Relaxed structures: Fd-3m MgAl2O4(110) on Fm-3m MgSe(100)

2 cells of MgAl2O4(110) on 6 of MgSe(100), with [001] along [011]; the film is strained by +1.4% and −4.4% in the plane and +1.8% along its normal. The learned potential PET-MAD placed the film on the substrate, for up to three pairs of terminations. DFT then relaxed up to 6 Å on each side of the interface, with the rest of the substrate held and the rest of the film rigid, and the same atoms of each slab alone.

The interface (56 Al, 70 Mg, 112 O and 42 Se atoms), relaxed in r2SCAN+rVV10:
280
Lattice="7.7089 0 0 0 11.5633 0 0 0 53.76" pbc="T T F"
Se 1.933 1.92 7.429
Se 5.788 1.92 7.429
Se 1.933 5.774 7.429
Se 5.788 5.774 7.429
Se 1.933 9.629 7.429
Se 5.788 9.629 7.429
Mg 0.005 3.851 7.642
Mg 3.86 3.851 7.642
Mg 0.005 7.705 7.642
Mg 3.86 7.705 7.642
Mg 0.005 11.559 7.642
Mg 3.86 11.559 7.642
Mg 1.928 1.928 10.166
Mg 5.783 1.928 10.166
Mg 1.928 5.783 10.166
Mg 5.783 5.783 10.166
Mg 1.928 9.637 10.166
Mg 5.783 9.637 10.166
Se 3.853 3.852 10.272
Se 7.707 3.852 10.272
Se 3.853 7.706 10.272
Se 7.707 7.706 10.272
Se 3.853 11.561 10.272
Se 7.707 11.561 10.272
Mg 0 0 12.96
Mg 3.854 0 12.96
Se 1.927 1.927 12.96
Se 5.782 1.927 12.96
Mg 0 3.854 12.96
Mg 3.854 3.854 12.96
Se 1.927 5.782 12.96
Se 5.782 5.782 12.96
Mg 0 7.709 12.96
Mg 3.854 7.709 12.96
Se 1.927 9.636 12.96
Se 5.782 9.636 12.96
Se 0 0 15.685
Se 3.854 0 15.685
Mg 1.927 1.927 15.685
Mg 5.782 1.927 15.685
Se 0 3.854 15.685
Se 3.854 3.854 15.685
Mg 1.927 5.782 15.685
Mg 5.782 5.782 15.685
Se 0 7.709 15.685
Se 3.854 7.709 15.685
Mg 1.927 9.636 15.685
Mg 5.782 9.636 15.685
Mg 0 0 18.411
Mg 3.854 0 18.411
Se 1.927 1.927 18.411
Se 5.782 1.927 18.411
Mg 0 3.854 18.411
Mg 3.854 3.854 18.411
Se 1.927 5.782 18.411
Se 5.782 5.782 18.411
Mg 0 7.709 18.411
Mg 3.854 7.709 18.411
Se 1.927 9.636 18.411
Se 5.782 9.636 18.411
Se 0.026 0.002 21.037
Se 3.833 0.002 21.034
Mg 1.929 1.977 21.105
Mg 1.93 9.591 21.104
Mg 5.777 1.954 21.152
Se 0.007 3.842 21.18
Se 3.833 3.885 21.184
Mg 5.824 5.784 21.198
Se 0.007 7.726 21.18
Se 3.833 7.683 21.183
Mg 5.777 9.614 21.152
Mg 1.874 5.784 21.271
Mg 3.911 0.004 23.591
Mg 7.631 0.004 23.577
Se 5.757 1.835 23.843
Se 5.756 9.735 23.843
Se 1.939 1.8 23.859
Mg 4.028 3.946 23.869
Se 5.857 5.786 23.89
Mg 4.027 7.626 23.869
Se 1.939 9.77 23.856
Mg 7.552 3.754 24.045
Mg 7.552 7.818 24.046
Se 1.777 5.786 24.109
O 3.715 3.747 25.774
O 3.715 7.828 25.775
O 0.208 3.152 26.011
Al 2.077 3.17 25.99
O 0.209 8.426 26.011
Al 2.077 8.409 25.991
Mg 3.239 5.791 26.944
Mg 4.941 2.946 27.078
Mg 4.941 8.633 27.077
O 2.005 1.77 27.158
O 2.005 9.81 27.156
O 6.058 1.361 27.319
Al 0.074 1.667 27.299
Al 0.074 9.913 27.299
O 6.058 10.219 27.318
O 1.891 4.332 27.423
O 6.022 4.459 27.428
O 6.022 7.121 27.429
O 1.89 7.248 27.425
Al 0.048 4.302 27.5
Al 0.048 7.277 27.501
Mg 2.531 0.008 27.623
O 0.387 0.008 28.161
Al 5.82 0.008 28.511
O 0.252 2.871 28.642
O 0.051 5.79 28.56
O 0.252 8.709 28.642
Al 5.852 5.79 28.651
O 4.008 0.008 28.831
Al 2.106 2.976 28.755
O 4.01 5.79 28.845
Al 2.106 8.604 28.756
O 3.939 2.9 28.852
O 3.939 8.68 28.852
Mg 1.013 0.008 30.113
O 5.879 1.233 30.105
Al 4.01 1.46 30.131
O 2.131 1.607 30.111
Al 4.006 4.362 30.13
Al 4.006 7.218 30.129
O 2.131 9.973 30.11
Al 4.01 10.12 30.131
O 5.879 10.347 30.105
Mg 6.812 2.903 30.185
O 2.138 4.159 30.193
O 5.846 4.539 30.18
Mg 1.134 5.79 30.153
O 5.845 7.041 30.181
O 2.139 7.421 30.193
Mg 6.811 8.677 30.185
O 4.056 0.008 31.408
O 3.933 2.9 31.408
O 4.056 5.79 31.408
O 3.933 8.682 31.408
Al 5.922 0.008 31.592
Al 2.068 2.899 31.591
Al 5.922 5.79 31.592
Al 2.068 8.681 31.591
O 0.079 0.009 31.775
O 0.202 2.898 31.775
O 0.079 5.791 31.775
O 0.202 8.68 31.775
Mg 3.033 0.01 33.042
O 5.984 1.269 33.041
Al 0.14 1.454 33.041
O 2.006 1.639 33.042
Mg 4.956 2.897 33.042
O 2.008 4.163 33.041
Al 0.14 4.344 33.042
O 5.981 4.526 33.041
Mg 3.033 5.792 33.042
O 5.984 7.051 33.041
Al 0.14 7.235 33.041
O 2.006 7.42 33.042
Mg 4.956 8.679 33.042
O 2.008 9.944 33.041
Al 0.14 10.126 33.042
O 5.981 10.308 33.041
O 0.079 0.009 34.309
O 0.202 2.899 34.308
O 0.079 5.791 34.309
O 0.202 8.681 34.308
Al 5.922 0.008 34.492
Al 2.067 2.899 34.493
Al 5.922 5.79 34.492
Al 2.067 8.681 34.493
O 4.056 0.008 34.675
O 3.934 2.9 34.675
O 4.056 5.789 34.675
O 3.934 8.682 34.675
Mg 1.101 0.007 35.942
O 5.862 1.272 35.942
Al 3.994 1.453 35.942
O 2.127 1.635 35.942
Mg 6.888 2.901 35.943
O 2.13 4.16 35.942
Al 3.994 4.344 35.942
O 5.86 4.529 35.942
Mg 1.101 5.788 35.942
O 5.862 7.053 35.942
Al 3.994 7.235 35.942
O 2.127 7.417 35.942
Mg 6.888 8.683 35.943
O 2.13 9.942 35.942
Al 3.994 10.126 35.942
O 5.86 10.311 35.942
O 4.056 0.008 37.209
O 3.933 2.9 37.209
O 4.056 5.79 37.209
O 3.933 8.682 37.209
Al 5.922 0.008 37.393
Al 2.068 2.899 37.392
Al 5.922 5.79 37.393
Al 2.068 8.681 37.392
O 0.079 0.009 37.576
O 0.202 2.898 37.576
O 0.079 5.791 37.576
O 0.202 8.68 37.576
Mg 3.033 0.01 38.843
O 5.984 1.269 38.842
Al 0.14 1.454 38.843
O 2.006 1.639 38.843
Mg 4.956 2.897 38.843
O 2.008 4.163 38.842
Al 0.14 4.344 38.843
O 5.981 4.526 38.842
Mg 3.033 5.792 38.843
O 5.984 7.051 38.842
Al 0.14 7.235 38.843
O 2.006 7.42 38.843
Mg 4.956 8.679 38.843
O 2.008 9.944 38.842
Al 0.14 10.126 38.843
O 5.981 10.308 38.842
O 0.079 0.009 40.109
O 0.202 2.899 40.109
O 0.079 5.791 40.109
O 0.202 8.681 40.109
Al 5.922 0.008 40.293
Al 2.067 2.899 40.294
Al 5.922 5.79 40.293
Al 2.067 8.681 40.294
O 4.056 0.008 40.477
O 3.934 2.9 40.476
O 4.056 5.789 40.477
O 3.934 8.682 40.476
O 5.86 1.253 41.733
Al 4.009 1.45 41.748
O 2.131 1.623 41.715
Mg 6.806 2.9 41.688
O 2.131 4.175 41.713
Al 4.01 4.348 41.748
O 5.86 4.548 41.733
O 5.86 7.034 41.733
Al 4.009 7.232 41.748
O 2.131 7.404 41.715
Mg 6.806 8.682 41.688
O 2.131 9.956 41.713
Al 4.01 10.129 41.748
O 5.86 10.33 41.733
Mg 1.068 0.008 41.773
Mg 1.068 5.789 41.773
O 4.028 0.008 43.008
O 3.916 2.9 43.047
O 4.028 5.79 43.008
O 3.916 8.682 43.047
Al 2.087 2.899 43.081
Al 2.087 8.681 43.081
O 0.241 2.896 43.232
O 0.241 8.678 43.232
Al 5.87 0.012 43.289
Al 5.87 5.793 43.289
O 0.078 0.013 43.486
O 0.078 5.795 43.486
Al 0.014 1.582 44.495
Al 0.012 4.219 44.486
O 5.975 4.455 44.545
Al 0.014 7.363 44.495
Al 0.012 10.001 44.486
O 5.975 10.236 44.545
Mg 3.084 0 44.65
O 5.974 1.348 44.552
O 1.922 1.542 44.599
O 1.911 4.253 44.575
Mg 3.084 5.781 44.65
O 5.974 7.13 44.552
O 1.922 7.323 44.599
O 1.911 10.035 44.575
Mg 4.903 2.904 44.919
Mg 4.903 8.685 44.919
O 0.237 2.904 45.833
Al 2.036 2.907 45.798
O 0.237 8.686 45.833
Al 2.036 8.689 45.798
O 3.611 2.947 46.353
O 3.611 8.728 46.353

The strained slab of Fd-3m MgAl2O4(110) alone (56 Al, 28 Mg and 112 O atoms), relaxed in r2SCAN+rVV10:
196
Lattice="7.7089 0 0 0 11.5633 0 0 0 34.56" pbc="T T F"
O 3.554 3.711 7.024
O 3.554 9.484 7.021
O 0.247 2.991 7.306
O 0.247 8.768 7.306
Al 2.037 3.009 7.399
Al 2.037 8.787 7.399
O 1.99 1.414 8.232
O 1.991 7.198 8.243
Mg 4.884 2.944 8.277
Mg 3.192 5.506 8.304
Mg 4.884 8.725 8.277
Mg 3.19 11.288 8.303
O 5.976 1.361 8.507
O 5.976 7.141 8.509
Al 0.047 1.552 8.552
Al 0.046 7.333 8.555
Al 7.694 4.198 8.72
O 5.969 4.452 8.656
Al 7.694 9.979 8.718
O 5.969 10.233 8.653
O 1.836 4.195 8.779
O 1.836 9.976 8.775
O 0.064 0.037 9.643
O 0.063 5.819 9.645
Al 5.854 0.054 9.834
Al 5.854 5.836 9.837
O 0.226 2.785 9.908
O 0.225 8.568 9.908
O 4.001 0.003 10.092
O 3.883 2.896 10.103
Al 2.051 2.954 10.135
O 4.002 5.785 10.094
Al 2.052 8.733 10.132
O 3.885 8.677 10.103
Mg 1.048 0.023 11.356
O 5.835 1.251 11.388
Al 3.986 1.44 11.38
O 2.118 1.628 11.425
Al 4.009 4.359 11.401
O 5.858 4.549 11.416
Mg 1.049 5.806 11.357
O 5.835 7.033 11.389
Al 3.987 7.222 11.381
O 2.119 7.41 11.425
Al 4.009 10.14 11.4
O 5.858 10.331 11.415
Mg 6.793 2.889 11.465
O 2.112 4.19 11.483
Mg 6.793 8.672 11.465
O 2.112 9.971 11.481
O 4.049 0.008 12.675
O 3.926 2.9 12.675
O 4.049 5.79 12.675
O 3.926 8.682 12.675
Al 5.914 0.008 12.859
Al 2.06 2.899 12.858
Al 5.914 5.79 12.859
Al 2.06 8.681 12.858
O 0.072 0.009 13.042
O 0.194 2.898 13.042
O 0.072 5.791 13.042
O 0.194 8.68 13.042
Mg 3.026 0.01 14.309
O 5.977 1.269 14.308
Al 0.133 1.453 14.309
O 1.998 1.639 14.309
Mg 4.949 2.897 14.309
O 2.001 4.162 14.309
Al 0.132 4.344 14.309
O 5.974 4.526 14.308
Mg 3.026 5.792 14.309
O 5.977 7.051 14.308
Al 0.133 7.235 14.309
O 1.998 7.42 14.309
Mg 4.949 8.679 14.309
O 2.001 9.944 14.309
Al 0.132 10.126 14.309
O 5.974 10.308 14.308
O 0.071 0.009 15.576
O 0.194 2.899 15.575
O 0.071 5.791 15.576
O 0.194 8.681 15.575
Al 5.915 0.008 15.759
Al 2.06 2.899 15.76
Al 5.915 5.79 15.759
Al 2.06 8.68 15.76
O 4.049 0.007 15.943
O 3.926 2.9 15.942
O 4.049 5.789 15.943
O 3.926 8.681 15.942
Mg 1.094 0.007 17.209
O 5.855 1.272 17.209
Al 3.987 1.453 17.209
O 2.119 1.635 17.209
Mg 6.88 2.901 17.21
O 2.122 4.16 17.209
Al 3.987 4.344 17.209
O 5.853 4.529 17.209
Mg 1.094 5.788 17.209
O 5.855 7.053 17.209
Al 3.987 7.235 17.209
O 2.119 7.417 17.209
Mg 6.88 8.682 17.21
O 2.122 9.942 17.209
Al 3.987 10.126 17.209
O 5.853 10.311 17.209
O 4.049 0.008 18.476
O 3.926 2.9 18.476
O 4.049 5.79 18.476
O 3.926 8.682 18.476
Al 5.914 0.008 18.66
Al 2.06 2.899 18.659
Al 5.914 5.79 18.66
Al 2.06 8.681 18.659
O 0.072 0.009 18.843
O 0.194 2.898 18.843
O 0.072 5.791 18.843
O 0.194 8.68 18.843
Mg 3.026 0.01 20.11
O 5.977 1.269 20.109
Al 0.133 1.453 20.11
O 1.998 1.639 20.11
Mg 4.949 2.897 20.11
O 2.001 4.162 20.11
Al 0.132 4.344 20.11
O 5.974 4.526 20.109
Mg 3.026 5.792 20.11
O 5.977 7.051 20.109
Al 0.133 7.235 20.11
O 1.998 7.42 20.11
Mg 4.949 8.679 20.11
O 2.001 9.944 20.11
Al 0.132 10.126 20.11
O 5.974 10.308 20.109
O 0.071 0.009 21.377
O 0.194 2.899 21.377
O 0.071 5.791 21.377
O 0.194 8.681 21.377
Al 5.915 0.008 21.56
Al 2.06 2.899 21.561
Al 5.915 5.79 21.56
Al 2.06 8.68 21.561
O 4.049 0.007 21.744
O 3.926 2.9 21.744
O 4.049 5.789 21.744
O 3.926 8.681 21.744
Mg 1.06 0.007 23.041
O 5.852 1.252 23
Al 4.002 1.45 23.016
O 2.123 1.623 22.982
Mg 6.799 2.9 22.955
O 2.123 4.174 22.98
Al 4.003 4.348 23.015
O 5.853 4.548 23
Mg 1.06 5.789 23.041
O 5.852 7.034 23
Al 4.002 7.232 23.016
O 2.123 7.404 22.982
Mg 6.799 8.682 22.955
O 2.123 9.956 22.98
Al 4.003 10.129 23.015
O 5.853 10.33 23
O 4.021 0.008 24.276
Al 2.08 2.899 24.348
O 3.908 2.9 24.314
O 4.021 5.79 24.276
Al 2.08 8.681 24.348
O 3.908 8.681 24.314
O 0.233 2.896 24.499
O 0.233 8.677 24.499
Al 5.862 0.012 24.556
Al 5.862 5.793 24.556
O 0.071 0.013 24.753
O 0.071 5.795 24.753
O 5.967 1.348 25.819
Al 0.006 1.581 25.762
Al 0.004 4.219 25.753
O 1.904 4.253 25.843
O 5.968 4.454 25.812
O 5.967 7.129 25.819
Al 0.006 7.363 25.762
Al 0.004 10.001 25.753
O 1.904 10.035 25.843
O 5.968 10.236 25.812
Mg 3.077 0 25.917
O 1.915 1.542 25.866
Mg 3.077 5.781 25.917
O 1.915 7.323 25.866
Mg 4.896 2.904 26.187
Mg 4.896 8.685 26.187
O 0.23 2.904 27.101
Al 2.028 2.907 27.065
O 0.23 8.686 27.101
Al 2.028 8.689 27.065
O 3.604 2.947 27.62
O 3.604 8.728 27.62
